Relaxed structures from a DFT study of WOCl4 adsorbed on Ru(0001), with a full layer of H in fcc hollows

They can include metastable forms and reference structures, such as a clean host or a free molecule. Learned potentials proposed many of the starting structures, and made any amorphous part.

A slab (Cl4H16ORu64W), relaxed in r2SCAN+rVV10 with the first 32 atoms held:
86
Lattice="10.788 0 0 -5.394 9.3427 0 0 0 28" pbc="T T F"
Ru 0 1.557 5
Ru 2.697 1.557 5
Ru 5.394 1.557 5
Ru 8.091 1.557 5
Ru -1.349 3.893 5
Ru 1.349 3.893 5
Ru 4.045 3.893 5
Ru 6.743 3.893 5
Ru -2.697 6.229 5
Ru 0 6.229 5
Ru 2.697 6.229 5
Ru 5.394 6.229 5
Ru -4.045 8.564 5
Ru -1.349 8.564 5
Ru 1.349 8.564 5
Ru 4.045 8.564 5
Ru 1.349 0.779 7.126
Ru 4.045 0.779 7.126
Ru 6.743 0.779 7.126
Ru 9.44 0.779 7.126
Ru 0 3.114 7.126
Ru 2.697 3.114 7.126
Ru 5.394 3.114 7.126
Ru 8.091 3.114 7.126
Ru -1.349 5.45 7.126
Ru 1.349 5.45 7.126
Ru 4.045 5.45 7.126
Ru 6.743 5.45 7.126
Ru -2.697 7.786 7.126
Ru 0 7.786 7.126
Ru 2.697 7.786 7.126
Ru 5.394 7.786 7.126
Ru 0.005 1.555 9.233
Ru 2.703 1.554 9.23
Ru 5.398 1.554 9.234
Ru 8.096 1.554 9.231
Ru -1.343 3.89 9.232
Ru 1.353 3.89 9.233
Ru 4.051 3.891 9.232
Ru 6.747 3.889 9.229
Ru -2.691 6.227 9.23
Ru 0.005 6.226 9.231
Ru 2.702 6.226 9.235
Ru 5.398 6.226 9.234
Ru -4.04 8.561 9.232
Ru -1.344 8.562 9.234
Ru 1.354 8.562 9.227
Ru 4.051 8.562 9.235
Ru 1.357 0.775 11.337
Ru 4.051 0.776 11.34
Ru 6.75 0.774 11.337
Ru 9.446 0.776 11.339
Ru 0.007 3.111 11.339
Ru 2.705 3.109 11.338
Ru 5.4 3.109 11.336
Ru 8.1 3.111 11.336
Ru -1.34 5.445 11.335
Ru 1.354 5.446 11.339
Ru 4.054 5.446 11.337
Ru 6.748 5.447 11.338
Ru -2.689 7.784 11.335
Ru 0.009 7.782 11.337
Ru 2.704 7.782 11.34
Ru 5.402 7.781 11.337
H 0.009 0.015 12.361
H -1.34 2.331 12.376
H 1.359 2.33 12.373
H 4.054 2.335 12.377
H 6.755 2.32 12.363
H -2.696 4.669 12.367
H 0.01 4.667 12.376
H 2.689 4.656 12.363
H 5.425 4.671 12.363
H -4.027 6.981 12.363
H -1.329 7.007 12.363
H 1.359 6.999 12.377
H 4.041 7.013 12.365
H -2.692 9.335 12.377
H 0.01 9.338 12.373
H 2.709 9.338 12.376
Cl 6.6 3.665 15.129
Cl 3.919 5.335 15.062
Cl -2.519 6.351 15.122
Cl 5.581 8.016 15.061
W 6.088 5.846 15.641
O 6.059 5.866 17.311

A slab (Cl4H16ORu64W), relaxed in r2SCAN+rVV10 with the first 32 atoms held:
86
Lattice="10.788 0 0 -5.394 9.3427 0 0 0 28" pbc="T T F"
Ru 0 1.557 5
Ru 2.697 1.557 5
Ru 5.394 1.557 5
Ru 8.091 1.557 5
Ru -1.349 3.893 5
Ru 1.349 3.893 5
Ru 4.045 3.893 5
Ru 6.743 3.893 5
Ru -2.697 6.229 5
Ru 0 6.229 5
Ru 2.697 6.229 5
Ru 5.394 6.229 5
Ru -4.045 8.564 5
Ru -1.349 8.564 5
Ru 1.349 8.564 5
Ru 4.045 8.564 5
Ru 1.349 0.779 7.126
Ru 4.045 0.779 7.126
Ru 6.743 0.779 7.126
Ru 9.44 0.779 7.126
Ru 0 3.114 7.126
Ru 2.697 3.114 7.126
Ru 5.394 3.114 7.126
Ru 8.091 3.114 7.126
Ru -1.349 5.45 7.126
Ru 1.349 5.45 7.126
Ru 4.045 5.45 7.126
Ru 6.743 5.45 7.126
Ru -2.697 7.786 7.126
Ru 0 7.786 7.126
Ru 2.697 7.786 7.126
Ru 5.394 7.786 7.126
Ru 0.005 1.555 9.235
Ru 2.701 1.555 9.233
Ru 5.4 1.555 9.23
Ru 8.096 1.554 9.234
Ru -1.344 3.891 9.232
Ru 1.354 3.889 9.233
Ru 4.049 3.889 9.236
Ru 6.748 3.891 9.229
Ru -2.692 6.226 9.231
Ru 0.005 6.226 9.232
Ru 2.704 6.226 9.23
Ru 5.399 6.225 9.231
Ru -4.041 8.561 9.231
Ru -1.343 8.561 9.232
Ru 1.353 8.561 9.234
Ru 4.051 8.562 9.232
Ru 1.354 0.778 11.338
Ru 4.053 0.775 11.337
Ru 6.749 0.776 11.338
Ru 9.447 0.775 11.337
Ru 0.008 3.108 11.337
Ru 2.705 3.112 11.336
Ru 5.402 3.109 11.338
Ru 8.098 3.111 11.338
Ru -1.342 5.449 11.336
Ru 1.357 5.445 11.337
Ru 4.052 5.448 11.339
Ru 6.751 5.446 11.338
Ru -2.688 7.779 11.335
Ru 0.006 7.782 11.339
Ru 2.704 7.779 11.338
Ru 5.402 7.781 11.337
H 2.715 0 12.361
H -1.351 2.341 12.364
H 1.342 2.315 12.369
H 4.069 2.324 12.368
H 6.756 2.329 12.377
H -2.686 4.665 12.374
H 0.013 4.682 12.359
H 2.705 4.676 12.374
H 5.402 4.665 12.372
H -4.036 7 12.372
H -1.339 7.001 12.376
H 1.359 7.002 12.374
H 4.056 7.006 12.376
H -5.375 9.326 12.362
H 0.009 9.337 12.374
H 2.69 9.328 12.363
Cl 9.413 0.65 15.086
Cl 2.626 2.654 15.141
Cl -0.378 3.644 15.087
Cl -3.772 8.995 15.12
W 0.619 1.651 15.655
O 0.596 1.653 17.325

A slab (Cl4H16ORu64W), relaxed in r2SCAN+rVV10 with the first 32 atoms held:
86
Lattice="10.788 0 0 -5.394 9.3427 0 0 0 28" pbc="T T F"
Ru 0 1.557 5
Ru 2.697 1.557 5
Ru 5.394 1.557 5
Ru 8.091 1.557 5
Ru -1.349 3.893 5
Ru 1.349 3.893 5
Ru 4.045 3.893 5
Ru 6.743 3.893 5
Ru -2.697 6.229 5
Ru 0 6.229 5
Ru 2.697 6.229 5
Ru 5.394 6.229 5
Ru -4.045 8.564 5
Ru -1.349 8.564 5
Ru 1.349 8.564 5
Ru 4.045 8.564 5
Ru 1.349 0.779 7.126
Ru 4.045 0.779 7.126
Ru 6.743 0.779 7.126
Ru 9.44 0.779 7.126
Ru 0 3.114 7.126
Ru 2.697 3.114 7.126
Ru 5.394 3.114 7.126
Ru 8.091 3.114 7.126
Ru -1.349 5.45 7.126
Ru 1.349 5.45 7.126
Ru 4.045 5.45 7.126
Ru 6.743 5.45 7.126
Ru -2.697 7.786 7.126
Ru 0 7.786 7.126
Ru 2.697 7.786 7.126
Ru 5.394 7.786 7.126
Ru 0.005 1.555 9.236
Ru 2.702 1.555 9.237
Ru 5.4 1.555 9.231
Ru 8.096 1.555 9.231
Ru -1.343 3.89 9.231
Ru 1.354 3.889 9.236
Ru 4.05 3.89 9.232
Ru 6.748 3.891 9.23
Ru -2.693 6.226 9.232
Ru 0.005 6.226 9.231
Ru 2.703 6.226 9.231
Ru 5.4 6.225 9.231
Ru -4.04 8.561 9.231
Ru -1.344 8.561 9.231
Ru 1.354 8.562 9.232
Ru 4.051 8.561 9.23
Ru 1.356 0.774 11.337
Ru 4.053 0.774 11.338
Ru 6.75 0.775 11.337
Ru 9.447 0.773 11.339
Ru 0.007 3.11 11.339
Ru 2.705 3.111 11.339
Ru 5.402 3.111 11.336
Ru 8.098 3.111 11.336
Ru -1.341 5.446 11.337
Ru 1.356 5.447 11.338
Ru 4.053 5.446 11.337
Ru 6.75 5.446 11.337
Ru -2.69 7.782 11.336
Ru 0.007 7.782 11.337
Ru 2.705 7.782 11.337
Ru 5.401 7.782 11.336
H 1.357 2.325 12.356
H 4.073 2.317 12.364
H 6.753 2.331 12.373
H 9.43 2.316 12.363
H -2.683 4.664 12.375
H 0.012 4.688 12.367
H 2.704 4.688 12.366
H 5.399 4.663 12.375
H -4.036 7.006 12.374
H -1.34 7 12.373
H 1.358 7.003 12.373
H 4.057 7 12.373
H -2.67 9.333 12.367
H 0.01 9.337 12.373
H 2.706 9.337 12.373
H 5.385 9.332 12.366
O 1.341 0.463 14.681
Cl -0.223 3.181 14.996
Cl 2.915 3.176 14.997
W 1.343 1.7 15.815
Cl -0.241 1.072 17.338
Cl 2.924 1.066 17.339

A slab (Cl4H16ORu64W), relaxed in rev-vdW-DF2 with the first 32 atoms held:
86
Lattice="10.8452 0 0 -5.4226 9.3922 0 0 0 28.1484" pbc="T T F"
Ru 0 1.565 5.027
Ru 2.711 1.565 5.027
Ru 5.423 1.565 5.027
Ru 8.134 1.565 5.027
Ru -1.356 3.914 5.027
Ru 1.356 3.914 5.027
Ru 4.066 3.914 5.027
Ru 6.779 3.914 5.027
Ru -2.711 6.262 5.027
Ru 0 6.262 5.027
Ru 2.711 6.262 5.027
Ru 5.423 6.262 5.027
Ru -4.066 8.609 5.027
Ru -1.356 8.609 5.027
Ru 1.356 8.609 5.027
Ru 4.066 8.609 5.027
Ru 1.356 0.783 7.164
Ru 4.066 0.783 7.164
Ru 6.779 0.783 7.164
Ru 9.49 0.783 7.164
Ru 0 3.131 7.164
Ru 2.711 3.131 7.164
Ru 5.423 3.131 7.164
Ru 8.134 3.131 7.164
Ru -1.356 5.479 7.164
Ru 1.356 5.479 7.164
Ru 4.066 5.479 7.164
Ru 6.779 5.479 7.164
Ru -2.711 7.827 7.164
Ru 0 7.827 7.164
Ru 2.711 7.827 7.164
Ru 5.423 7.827 7.164
Ru 0.005 1.563 9.282
Ru 2.717 1.562 9.279
Ru 5.427 1.562 9.282
Ru 8.139 1.562 9.28
Ru -1.351 3.911 9.28
Ru 1.36 3.91 9.282
Ru 4.073 3.911 9.28
Ru 6.783 3.91 9.278
Ru -2.706 6.259 9.278
Ru 0.005 6.259 9.28
Ru 2.716 6.259 9.282
Ru 5.427 6.259 9.281
Ru -4.062 8.606 9.28
Ru -1.35 8.608 9.282
Ru 1.361 8.607 9.277
Ru 4.072 8.607 9.282
Ru 1.363 0.779 11.396
Ru 4.073 0.78 11.398
Ru 6.785 0.779 11.396
Ru 9.496 0.78 11.398
Ru 0.006 3.127 11.398
Ru 2.719 3.127 11.396
Ru 5.428 3.126 11.394
Ru 8.141 3.127 11.394
Ru -1.349 5.474 11.394
Ru 1.361 5.475 11.397
Ru 4.074 5.475 11.395
Ru 6.783 5.476 11.395
Ru -2.704 7.824 11.394
Ru 0.007 7.823 11.396
Ru 2.718 7.823 11.398
Ru 5.429 7.822 11.395
H 0.009 0.009 12.434
H -1.348 2.344 12.443
H 1.365 2.343 12.441
H 4.075 2.347 12.444
H 6.788 2.336 12.434
H -2.709 4.694 12.436
H 0.008 4.692 12.443
H 2.708 4.684 12.433
H 5.447 4.695 12.432
H -4.052 7.024 12.432
H -1.341 7.042 12.434
H 1.365 7.037 12.444
H 4.064 7.046 12.435
H -2.706 9.386 12.444
H 0.009 9.387 12.442
H 2.722 9.388 12.444
Cl 6.652 3.667 15.241
Cl 3.928 5.291 15.186
Cl -2.572 6.394 15.241
Cl 5.547 8.011 15.185
W 6.095 5.844 15.772
O 6.069 5.859 17.457

A slab (Cl4H16ORu64W), relaxed in vdW-DF2 with the first 32 atoms held:
86
Lattice="11.1785 0 0 -5.5893 9.6809 0 0 0 29.0136" pbc="T T F"
Ru 0 1.613 5.181
Ru 2.795 1.613 5.181
Ru 5.589 1.613 5.181
Ru 8.384 1.613 5.181
Ru -1.398 4.034 5.181
Ru 1.398 4.034 5.181
Ru 4.191 4.034 5.181
Ru 6.987 4.034 5.181
Ru -2.795 6.455 5.181
Ru 0 6.455 5.181
Ru 2.795 6.455 5.181
Ru 5.589 6.455 5.181
Ru -4.191 8.874 5.181
Ru -1.398 8.874 5.181
Ru 1.398 8.874 5.181
Ru 4.191 8.874 5.181
Ru 1.398 0.807 7.384
Ru 4.191 0.807 7.384
Ru 6.987 0.807 7.384
Ru 9.782 0.807 7.384
Ru 0 3.227 7.384
Ru 2.795 3.227 7.384
Ru 5.589 3.227 7.384
Ru 8.384 3.227 7.384
Ru -1.398 5.647 7.384
Ru 1.398 5.647 7.384
Ru 4.191 5.647 7.384
Ru 6.987 5.647 7.384
Ru -2.795 8.068 7.384
Ru 0 8.068 7.384
Ru 2.795 8.068 7.384
Ru 5.589 8.068 7.384
Ru 0.006 1.611 9.567
Ru 2.801 1.61 9.565
Ru 5.594 1.61 9.567
Ru 8.389 1.61 9.566
Ru -1.392 4.031 9.566
Ru 1.403 4.03 9.567
Ru 4.198 4.031 9.566
Ru 6.992 4.029 9.563
Ru -2.788 6.452 9.563
Ru 0.006 6.452 9.565
Ru 2.8 6.451 9.567
Ru 5.594 6.451 9.566
Ru -4.186 8.871 9.565
Ru -1.392 8.872 9.568
Ru 1.403 8.872 9.563
Ru 4.197 8.872 9.567
Ru 1.404 0.803 11.748
Ru 4.197 0.804 11.75
Ru 6.994 0.803 11.748
Ru 9.787 0.805 11.749
Ru 0.006 3.224 11.749
Ru 2.801 3.223 11.748
Ru 5.595 3.222 11.745
Ru 8.391 3.224 11.745
Ru -1.391 5.643 11.745
Ru 1.403 5.644 11.749
Ru 4.198 5.644 11.744
Ru 6.992 5.645 11.742
Ru -2.788 8.066 11.744
Ru 0.007 8.063 11.748
Ru 2.8 8.065 11.749
Ru 5.595 8.064 11.744
H 0.006 0.008 12.761
H -1.392 2.417 12.771
H 1.403 2.417 12.769
H 4.197 2.42 12.771
H 6.992 2.413 12.764
H -2.792 4.841 12.762
H 0.005 4.838 12.77
H 2.791 4.832 12.763
H 5.607 4.84 12.756
H 6.992 7.242 12.76
H -1.385 7.259 12.761
H 1.404 7.256 12.771
H 4.19 7.265 12.76
H -2.791 9.677 12.772
H 0.005 9.678 12.769
H 2.802 9.678 12.771
Cl 6.983 4.056 15.73
Cl 4.154 5.612 15.69
Cl -2.641 6.887 15.745
Cl 5.705 8.441 15.714
W 6.34 6.249 16.301
O 6.319 6.25 18.007
